Relaxed crystal structures

ZnFe2Te4 (I-4), relaxed in r2SCAN+rVV10:
{"group": "I-4", "cell": {"a": 5.949, "c": 11.486}, "sites": [["Zn", "2a", 0, 0, 0], ["Fe", "2b", 0, 0, 0.5], ["Fe", "2c", 0, 0.5, 0.25], ["Te", "8g", 0.2648, 0.2467, 0.1327]]}

Mn2HfTe4 (P2/m), relaxed in r2SCAN+rVV10:
{"group": "P2/m", "cell": {"a": 7.077, "b": 4.041, "c": 6.595, "beta": 90.5}, "sites": [["Mn", "1a", 0, 0, 0], ["Mn", "1c", 0, 0, 0.5], ["Hf", "1e", 0.5, 0.5, 0], ["Te", "2m", 0.3392, 0, 0.2537], ["Te", "2n", 0.834, 0.5, 0.2558]]}

Mn2SiTe4 (Pccm), relaxed in r2SCAN+rVV10:
{"group": "Pccm", "cell": {"a": 11.152, "b": 6.223, "c": 6.309}, "sites": [["Mn", "2e", 0, 0, 0.25], ["Mn", "2g", 0, 0.5, 0.25], ["Si", "2f", 0.5, 0, 0.25], ["Te", "4q", 0.1432, 0.2513, 0], ["Te", "4q", 0.6187, 0.2316, 0]]}

Mn2SiTe4 (P-4m2), relaxed in r2SCAN+rVV10:
{"group": "P-4m2", "cell": {"a": 4.095, "c": 12.355}, "sites": [["Mn", "1a", 0, 0, 0], ["Mn", "1b", 0.5, 0.5, 0], ["Si", "1d", 0, 0, 0.5], ["Te", "2g", 0, 0.5, 0.1409], ["Te", "2g", 0, 0.5, 0.6273]]}

Mn2GeTe4 (P-4m2), relaxed in r2SCAN+rVV10:
{"group": "P-4m2", "cell": {"a": 4.156, "c": 12.238}, "sites": [["Mn", "1a", 0, 0, 0], ["Mn", "1b", 0.5, 0.5, 0], ["Ge", "1d", 0, 0, 0.5], ["Te", "2g", 0, 0.5, 0.1404], ["Te", "2g", 0, 0.5, 0.6328]]}

NiMn2Te4 (P21/c), relaxed in r2SCAN+rVV10:
{"group": "P2_1/c", "cell": {"a": 10.687, "b": 6.029, "c": 6.191, "beta": 96.64}, "sites": [["Mn", "4e", 0.0087, 0.2498, 0.0016], ["Ni", "2d", 0.5, 0.5, 0], ["Te", "4e", 0.1548, -0.0172, 0.2811], ["Te", "4e", 0.4302, 0.1312, 0.8441]]}

MnAs2Te4 (R-3m), relaxed in r2SCAN+rVV10:
{"group": "R-3m", "cell": {"a": 4.118, "c": 81.993}, "sites": [["Mn", "6c", 0, 0, 0.3431], ["As", "6c", 0, 0, 0.7501], ["As", "6c", 0, 0, 0.128], ["Te", "6c", 0, 0, 0.6907], ["Te", "6c", 0, 0, 0.0644], ["Te", "6c", 0, 0, 0.4391], ["Te", "6c", 0, 0, 0.8138]]}

Mn2SiTe4 (Pccm), relaxed in r2SCANh:
{"group": "Pccm", "cell": {"a": 11.816, "b": 6.364, "c": 6.404}, "sites": [["Mn", "2e", 0, 0, 0.25], ["Mn", "2g", 0, 0.5, 0.25], ["Si", "2f", 0.5, 0, 0.25], ["Te", "4q", 0.1347, 0.2507, 0], ["Te", "4q", 0.613, 0.2195, 0]]}

Mn2SiTe4 (Pnma), relaxed in r2SCAN+rVV10:
{"group": "Pnma", "cell": {"a": 14.26, "b": 8.261, "c": 6.726}, "sites": [["Mn", "4a", 0, 0, 0], ["Mn", "4c", 0.2326, 0.25, 0.4962], ["Si", "4c", 0.4137, 0.25, 0.9045], ["Te", "4c", 0.0754, 0.25, 0.7503], ["Te", "4c", 0.408, 0.25, 0.276], ["Te", "8d", 0.1689, 0.5119, 0.2434]]}

Mn2SiTe4 (I-4), relaxed in r2SCAN+rVV10:
{"group": "I-4", "cell": {"a": 5.998, "c": 11.888}, "sites": [["Si", "2a", 0, 0, 0], ["Mn", "2b", 0, 0, 0.5], ["Mn", "2c", 0, 0.5, 0.25], ["Te", "8g", 0.2563, 0.213, 0.1306]]}
